Relaxed structures: CaI2 on MgAl2S4

In the stack, the two sheets are strained by up to about 3% to share a cell.

The stack (Al26Ca9I18Mg13S52), relaxed in r2SCAN+rVV10:
118
Lattice="13.3528 0 0 -6.6764 11.5638 0 0 0 30.228" pbc="T T F"
S 0 0 7.014
S 9.758 0.889 7.012
S 6.16 1.778 7.014
S 2.567 2.669 7.012
S -1.028 3.557 7.013
S 8.733 4.446 7.015
S 5.136 5.34 7.014
S 1.54 6.225 7.015
S -2.056 7.118 7.015
S 7.704 8.006 7.012
S 4.109 8.895 7.013
S 0.516 9.785 7.015
S -3.081 10.675 7.013
Al 7.704 0.297 7.963
Al 4.107 1.187 7.961
Al 0.513 2.076 7.961
Al 10.271 2.963 7.962
Al 6.676 3.855 7.955
Al 3.082 4.743 7.963
Al -0.515 5.633 7.959
Al 9.243 6.523 7.963
Al 5.651 7.413 7.961
Al 2.055 8.301 7.959
Al -1.54 9.193 7.959
Al -5.135 10.081 7.961
Al 4.622 10.97 7.961
S 7.711 0.298 10.119
S 4.108 1.177 10.118
S 0.518 2.071 10.119
S 10.279 2.969 10.118
S 6.677 3.854 10.111
S 3.08 4.736 10.118
S -0.517 5.631 10.116
S 9.238 6.529 10.119
S 5.642 7.418 10.117
S 2.058 8.301 10.116
S -1.542 9.196 10.116
S -5.141 10.08 10.119
S 4.624 10.976 10.119
Mg 0 0 11.51
Mg 9.772 0.906 11.511
Mg 6.155 1.783 11.484
Mg 2.576 2.649 11.511
Mg -1.006 3.553 11.512
Mg 8.731 4.44 11.484
Mg 5.143 5.341 11.483
Mg 1.531 6.224 11.484
Mg -2.052 7.126 11.483
Mg 7.682 8.01 11.511
Mg 4.101 8.916 11.512
Mg 0.52 9.777 11.484
Mg -3.095 10.659 11.512
S 2.052 0.588 12.885
S 11.817 1.483 12.888
S 8.212 2.373 12.871
S 4.626 3.265 12.866
S 1.034 4.152 12.881
S -2.565 5.043 12.873
S 7.191 5.926 12.867
S 3.592 6.822 12.867
S 0 7.709 12.881
S -3.598 8.592 12.883
S 6.16 9.493 12.885
S 2.563 10.385 12.884
S -1.027 11.264 12.872
Al 2.054 0.595 15.042
Al 11.811 1.483 15.045
Al 8.213 2.368 15.026
Al 4.621 3.264 15.019
Al 1.026 4.155 15.036
Al -2.566 5.041 15.029
Al 7.194 5.927 15.021
Al 3.595 6.823 15.022
Al 0 7.71 15.038
Al -3.593 8.597 15.038
Al 6.166 9.487 15.041
Al 2.567 10.377 15.039
Al -1.029 11.264 15.028
S 5.14 5.339 15.948
S 0.001 0 15.986
S 9.751 0.888 15.98
S 6.154 1.781 15.96
S 2.571 2.678 15.968
S -1.028 3.559 15.984
S 8.729 4.44 15.962
S 1.548 6.23 15.977
S -2.055 7.113 15.986
S 7.708 7.996 15.971
S 4.115 8.894 15.977
S 0.512 9.787 15.986
S -3.084 10.676 15.983
I 2.536 1.444 19.665
I 6.999 1.451 19.674
I 11.441 1.457 19.655
I 0.304 5.306 19.658
I 4.753 5.309 19.686
I 9.216 5.321 19.67
I -1.913 9.163 19.653
I 2.53 9.164 19.658
I 6.98 9.171 19.662
Ca 0.309 7.878 21.449
Ca 0.308 0.17 21.451
Ca 4.762 0.167 21.451
Ca 9.215 0.169 21.452
Ca -1.915 4.025 21.45
Ca 2.531 4.024 21.453
Ca 6.989 4.025 21.455
Ca -4.14 7.881 21.451
Ca 4.759 7.882 21.453
I 0.309 2.74 23.239
I 4.76 2.738 23.238
I 9.214 2.74 23.239
I -1.915 6.594 23.239
I 2.534 6.595 23.239
I 6.987 6.595 23.238
I -4.141 10.448 23.238
I 0.31 10.448 23.238
I 4.76 10.449 23.239
